Relaxed crystal structures

BiMnVO5 (P-1), relaxed in r2SCAN:
{"group": "P-1", "cell": {"a": 5.342, "b": 6.902, "c": 6.989, "alpha": 110.17, "beta": 107.71, "gamma": 96.32}, "sites": [["Bi", "2i", 0.0983, 0.2592, 0.0355], ["Mn", "2i", 0.3279, 0.8674, 0.7262], ["V", "2i", 0.3409, 0.3184, 0.6142], ["O", "2i", 0.0876, 0.2811, 0.3706], ["O", "2i", 0.2268, 0.1579, 0.7294], ["O", "2i", 0.2656, 0.9993, 0.051], ["O", "2i", 0.3807, 0.7444, 0.4296], ["O", "2i", 0.43, 0.5857, 0.7888]]}

BiMnO(AsO4) (P-1), relaxed in r2SCAN:
{"group": "P-1", "cell": {"a": 5.37, "b": 6.916, "c": 6.913, "alpha": 109.53, "beta": 96.4, "gamma": 109.01}, "sites": [["Bi", "2i", 0.0879, 0.027, 0.2567], ["Mn", "2i", 0.3278, 0.7173, 0.8671], ["As", "2i", 0.3486, 0.6184, 0.3215], ["O", "2i", 0.0941, 0.3747, 0.2815], ["O", "2i", 0.2239, 0.7247, 0.1625], ["O", "2i", 0.265, 0.0474, 0.0033], ["O", "2i", 0.3679, 0.4101, 0.7402], ["O", "2i", 0.4289, 0.7912, 0.5817]]}

BiMnO(AsO4) (P-1), relaxed in HSE06:
{"group": "P-1", "cell": {"a": 5.406, "b": 6.951, "c": 6.947, "alpha": 109.72, "beta": 97.17, "gamma": 108.2}, "sites": [["Bi", "2i", 0.0985, 0.0353, 0.2572], ["Mn", "2i", 0.3301, 0.7182, 0.8706], ["As", "2i", 0.346, 0.6168, 0.3209], ["O", "2i", 0.0953, 0.3764, 0.2789], ["O", "2i", 0.2254, 0.7281, 0.1669], ["O", "2i", 0.2618, 0.0453, 0.0027], ["O", "2i", 0.3762, 0.4154, 0.7401], ["O", "2i", 0.4292, 0.7869, 0.5808]]}

BaBi3Fe3TiO12 (R3), relaxed in r2SCAN:
{"group": "R3", "cell": {"a": 5.616, "c": 27.855}, "sites": [["Ba", "3a", 0, 0, 0.0002], ["Bi", "3a", 0, 0, 0.234], ["Bi", "3a", 0, 0, 0.4846], ["Bi", "3a", 0, 0, 0.7339], ["Fe", "3a", 0, 0, 0.1259], ["Fe", "3a", 0, 0, 0.3745], ["Fe", "3a", 0, 0, 0.8761], ["Ti", "3a", 0, 0, 0.6194], ["O", "9b", 0.0041, 0.444, 0.2555], ["O", "9b", 0.1128, 0.7623, 0.8427], ["O", "9b", 0.1232, 0.3469, 0.0921], ["O", "9b", 0.1547, 0.8008, 0.3424]]}

BaBi3Fe3TiO12 (P1), relaxed in r2SCAN:
{"group": "P1", "cell": {"a": 5.961, "b": 5.964, "c": 7.683, "alpha": 88.62, "beta": 88.61, "gamma": 79.54}, "sites": [["Ba", "1a", 0.013, 0.4994, 0.2551], ["Bi", "1a", 0.5658, 0.0583, 0.2895], ["Bi", "1a", 0.0699, 0.5575, 0.7664], ["Bi", "1a", 0.5772, 0.0595, 0.7496], ["Ti", "1a", 0.0241, 0.0078, -0.001], ["Fe", "1a", 0.5375, 0.5184, -0.0039], ["Fe", "1a", 0.0454, -0.0048, 0.4941], ["Fe", "1a", 0.5133, 0.5293, 0.4946], ["O", "1a", 0.2069, 0.207, 0.9842], ["O", "1a", 0.7277, 0.2038, -0.0257], ["O", "1a", -0.0314, 0.9866, 0.2425], ["O", "1a", 0.6923, 0.7535, 0.4865], ["O", "1a", 0.2072, 0.6904, 0.504], ["O", "1a", 0.4605, 0.4464, 0.746], ["O", "1a", 0.7523, 0.7035, -0.0216], ["O", "1a", 0.223, 0.7069, 0.9831], ["O", "1a", 0.5102, 0.4486, 0.2453], ["O", "1a", 0.2692, 0.1738, 0.4818], ["O", "1a", 0.7306, 0.2109, 0.5048], ["O", "1a", 0.968, 0.9438, 0.7446]]}

BaBi3Fe3TiO12 (P1), relaxed in r2SCAN:
{"group": "P1", "cell": {"a": 5.422, "b": 10.763, "c": 5.925, "alpha": 116.21, "beta": 116.36, "gamma": 88.53}, "sites": [["Ba", "1a", 0.9788, 0.9579, 0.9101], ["Bi", "1a", 0.5134, 0.2513, 0.025], ["Bi", "1a", 1.0473, 0.4938, 0.0099], ["Bi", "1a", 0.5695, 0.7511, 0.0334], ["Ti", "1a", 0.7176, 0.0925, 0.4219], ["Fe", "1a", 0.2003, 0.33, 0.4273], ["Fe", "1a", 0.7248, 0.5889, 0.442], ["Fe", "1a", 0.2458, 0.8407, 0.4488], ["O", "1a", 0.3491, 0.4205, 0.8211], ["O", "1a", 0.8853, 0.6783, 0.8377], ["O", "1a", 0.4467, 0.914, 0.8418], ["O", "1a", 0.909, 0.191, 0.7954], ["O", "1a", 0.4133, 0.1856, 0.3062], ["O", "1a", 0.885, 0.4264, 0.2999], ["O", "1a", 0.4003, 0.6738, 0.3056], ["O", "1a", 0.9276, 0.9343, 0.3341], ["O", "1a", 0.8889, 0.1799, 0.2883], ["O", "1a", 0.3924, 0.4301, 0.3081], ["O", "1a", 0.9203, 0.6925, 0.3458], ["O", "1a", 0.4617, 0.9353, 0.3531]]}
